Relaxed crystal structures

ZrSnS (P4/nmm), relaxed in r2SCAN+rVV10:
{"group": "P4/nmm", "origin": 2, "cell": {"a": 3.882, "c": 8.164}, "sites": [["Sn", "2a", 0.75, 0.25, 0], ["Zr", "2c", 0.25, 0.25, 0.2927], ["S", "2c", 0.25, 0.25, 0.6197]]}

HfSnS2 (P63/mmc), relaxed in r2SCAN+rVV10:
{"group": "P6_3/mmc", "cell": {"a": 3.475, "c": 17.476}, "sites": [["Sn", "2a", 0, 0, 0], ["Hf", "2c", "1/3", "2/3", 0.25], ["S", "4e", 0, 0, 0.16]]}

SnWS2 (P63/mmc), relaxed in r2SCAN+rVV10:
{"group": "P6_3/mmc", "cell": {"a": 3.184, "c": 18.731}, "sites": [["Sn", "2a", 0, 0, 0], ["W", "2c", "1/3", "2/3", 0.25], ["S", "4e", 0, 0, 0.1662]]}

ThSnS (P4/nmm), relaxed in r2SCAN+rVV10:
{"group": "P4/nmm", "origin": 2, "cell": {"a": 4.092, "c": 8.828}, "sites": [["Sn", "2a", 0.75, 0.25, 0], ["Th", "2c", 0.25, 0.25, 0.3001], ["S", "2c", 0.25, 0.25, 0.6283]]}

Th3Sn2S3 (I4/mmm), relaxed in r2SCAN+rVV10:
{"group": "I4/mmm", "cell": {"a": 4.066, "c": 23.407}, "sites": [["Sn", "4d", 0, 0.5, 0.25], ["Th", "2a", 0, 0, 0], ["Th", "4e", 0, 0, 0.3663], ["S", "2b", 0, 0, 0.5], ["S", "4e", 0, 0, 0.1194]]}

YTh2Sn2S3 (I4/mmm), relaxed in r2SCAN+rVV10:
{"group": "I4/mmm", "cell": {"a": 4.047, "c": 23.246}, "sites": [["Sn", "4d", 0, 0.5, 0.25], ["Y", "2a", 0, 0, 0], ["Th", "4e", 0, 0, 0.3655], ["S", "2b", 0, 0, 0.5], ["S", "4e", 0, 0, 0.1154]]}

HfSn4Ta3S8 (P63/mmc), relaxed in r2SCAN+rVV10:
{"group": "P6_3/mmc", "cell": {"a": 6.696, "c": 17.38}, "sites": [["Sn", "2a", 0, 0, 0], ["Sn", "6g", 0.5, 0, 0], ["Hf", "2d", "2/3", "1/3", 0.25], ["Ta", "6h", 0.1673, 0.3346, 0.25], ["S", "4e", 0, 0, 0.1614], ["S", "12k", 0.497, 0.994, 0.1599]]}
